Relaxed structures: I4/mmm Nd2O2Te(103) on Fm-3m PbS(100)

2 cells of Nd2O2Te(103) on 4 of PbS(100), with [010] along [011]; the film is strained by +3.9% and −4.9% in the plane and +1.5% along its normal. The learned potential PET-MAD placed the film on the substrate, for up to three pairs of terminations. DFT then relaxed up to 6 Å on each side of the interface, with the rest of the substrate held and the rest of the film rigid, and the same atoms of each slab alone.

The interface (28 Nd, 28 O, 32 Pb, 32 S and 14 Te atoms), relaxed in r2SCAN+rVV10:
134
Lattice="4.2033 0 0 0 16.8133 0 0 0 56" pbc="T T F"
S 0.006 0.008 6.612
Pb 2.106 2.104 6.566
S 0.006 4.211 6.612
Pb 2.106 6.307 6.566
S 0.006 8.414 6.612
Pb 2.106 10.51 6.566
S 0.006 12.618 6.612
Pb 2.106 14.714 6.566
S 2.107 2.099 9.343
S 2.107 6.302 9.343
S 2.107 10.505 9.343
S 2.107 14.708 9.343
Pb 0.003 4.201 9.387
Pb 0.003 8.404 9.387
Pb 0.003 12.607 9.387
Pb 0.003 16.811 9.387
S 0 0 12.496
Pb 2.102 2.102 12.496
S 0 4.203 12.496
Pb 2.102 6.305 12.496
S 0 8.407 12.496
Pb 2.102 10.508 12.496
S 0 12.61 12.496
Pb 2.102 14.712 12.496
Pb 0 0 15.468
S 2.102 2.102 15.468
Pb 0 4.203 15.468
S 2.102 6.305 15.468
Pb 0 8.407 15.468
S 2.102 10.508 15.468
Pb 0 12.61 15.468
S 2.102 14.712 15.468
S 0 0 18.44
Pb 2.102 2.102 18.44
S 0 4.203 18.44
Pb 2.102 6.305 18.44
S 0 8.407 18.44
Pb 2.102 10.508 18.44
S 0 12.61 18.44
Pb 2.102 14.712 18.44
Pb 0 0 21.412
S 2.102 2.102 21.412
Pb 0 4.203 21.412
S 2.102 6.305 21.412
Pb 0 8.407 21.412
S 2.102 10.508 21.412
Pb 0 12.61 21.412
S 2.102 14.712 21.412
S 4.181 0.003 24.287
S 0.044 8.408 24.297
Pb 2.006 2.101 24.356
S 4.183 4.211 24.38
Pb 2.098 6.274 24.387
Pb 2.209 10.511 24.361
S 0.041 12.624 24.387
Pb 2.113 14.687 24.389
Pb 3.842 0.065 27.265
Pb 0.393 8.474 27.27
S 1.845 2.02 27.406
S 2.374 10.433 27.394
Pb 3.977 4.149 27.455
Pb 0.255 12.557 27.458
S 2.012 6.196 27.592
S 2.194 14.616 27.606
O 3.467 0.334 29.668
O 0.814 8.741 29.676
Nd 1.377 1.188 30.322
Nd 2.9 9.593 30.333
Nd 1.004 6.555 30.448
Nd 3.282 14.964 30.446
Te 3.416 3.84 30.582
Te 0.857 12.241 30.583
O 3.067 7.42 31.13
O 1.219 15.83 31.129
O 1.055 6.134 32.733
O 3.236 14.543 32.73
Te 3.152 1.242 33.429
Nd 3.15 6.972 33.42
Te 1.151 9.649 33.43
Nd 1.142 15.382 33.418
Nd 1.076 3.932 33.502
Nd 3.219 12.342 33.502
O 3.179 4.794 34.211
O 1.115 13.204 34.21
O 1.097 3.481 35.767
O 3.198 11.888 35.767
Nd 1.095 1.229 36.502
Nd 3.199 4.402 36.468
Te 1.096 7.017 36.483
Nd 3.197 9.635 36.502
Nd 1.097 12.808 36.468
Te 3.198 15.424 36.483
O 3.197 2.145 37.206
O 1.095 10.551 37.206
O 1.097 0.842 38.754
O 3.198 9.248 38.754
Nd 3.199 1.762 39.455
Te 1.096 4.378 39.47
Nd 3.197 6.996 39.489
Nd 1.097 10.169 39.455
Te 3.198 12.784 39.47
Nd 1.095 15.402 39.489
O 1.095 7.912 40.194
O 3.197 16.318 40.194
O 3.198 6.609 41.742
O 1.097 15.015 41.742
Nd 1.097 7.529 42.443
Nd 3.199 15.936 42.443
Te 1.096 1.738 42.457
Nd 3.197 4.356 42.477
Te 3.198 10.144 42.457
Nd 1.095 12.763 42.477
O 1.095 5.272 43.181
O 3.197 13.679 43.181
O 3.197 3.986 44.773
O 1.096 12.392 44.773
Nd 3.194 1.782 45.5
Nd 1.095 4.881 45.532
Nd 1.093 10.189 45.5
Nd 3.196 13.288 45.532
Te 3.198 7.527 45.575
Te 1.096 15.933 45.575
O 1.094 2.642 46.26
O 3.196 11.048 46.26
O 3.195 1.377 47.836
O 1.093 9.783 47.836
Nd 1.091 2.285 48.547
Nd 3.193 10.692 48.547
Te 3.19 4.898 48.586
Te 1.089 13.305 48.586
Nd 1.084 7.639 48.662
Nd 3.186 16.045 48.662
O 1.093 0.099 49.316
O 3.195 8.505 49.316

The strained slab of I4/mmm Nd2O2Te(103) alone (28 Nd, 28 O and 14 Te atoms), relaxed in r2SCAN+rVV10:
70
Lattice="4.2033 0 0 0 16.8133 0 0 0 33.6" pbc="T T F"
O 3.215 0.31 7.061
O 1.113 8.717 7.061
Nd 1.115 1.145 7.725
Nd 3.215 9.552 7.725
Te 3.215 3.926 7.785
Te 1.113 12.333 7.785
Nd 1.113 6.556 7.86
Nd 3.214 14.963 7.86
O 3.214 7.419 8.525
O 1.113 15.825 8.525
O 1.113 6.178 10.105
O 3.214 14.585 10.105
Te 3.212 1.268 10.749
Te 1.112 9.675 10.749
Nd 1.112 3.95 10.805
Nd 3.214 6.994 10.808
Nd 3.214 12.357 10.805
Nd 1.112 15.401 10.808
O 3.214 4.811 11.545
O 1.113 13.217 11.545
O 1.112 3.507 13.094
O 3.214 11.913 13.094
Nd 1.111 1.254 13.829
Nd 3.215 4.427 13.795
Te 1.112 7.042 13.81
Nd 3.213 9.66 13.829
Nd 1.113 12.834 13.795
Te 3.214 15.449 13.81
O 3.213 2.17 14.534
O 1.111 10.576 14.534
O 1.112 0.867 16.081
O 3.214 9.274 16.081
Nd 3.215 1.787 16.782
Te 1.112 4.403 16.797
Nd 3.213 7.021 16.817
Nd 1.113 10.194 16.782
Te 3.214 12.809 16.797
Nd 1.111 15.427 16.817
O 1.111 7.937 17.521
O 3.213 16.343 17.521
O 3.214 6.634 19.069
O 1.112 15.04 19.069
Te 1.112 1.763 19.785
Nd 3.213 4.381 19.804
Nd 1.113 7.554 19.77
Te 3.214 10.17 19.785
Nd 1.111 12.788 19.804
Nd 3.215 15.961 19.77
O 1.111 5.297 20.509
O 3.213 13.704 20.509
O 3.213 4.011 22.101
O 1.112 12.418 22.101
Nd 3.21 1.808 22.827
Nd 1.109 10.214 22.827
Nd 1.11 4.907 22.859
Te 3.214 7.552 22.902
Nd 3.212 13.313 22.859
Te 1.112 15.958 22.902
O 1.11 2.667 23.587
O 3.211 11.074 23.587
O 3.21 1.402 25.163
O 1.109 9.808 25.163
Nd 1.107 2.31 25.874
Te 3.206 4.923 25.914
Nd 3.209 10.717 25.874
Te 1.105 13.33 25.914
Nd 1.1 7.664 25.989
Nd 3.202 16.071 25.989
O 1.109 0.124 26.644
O 3.211 8.531 26.644
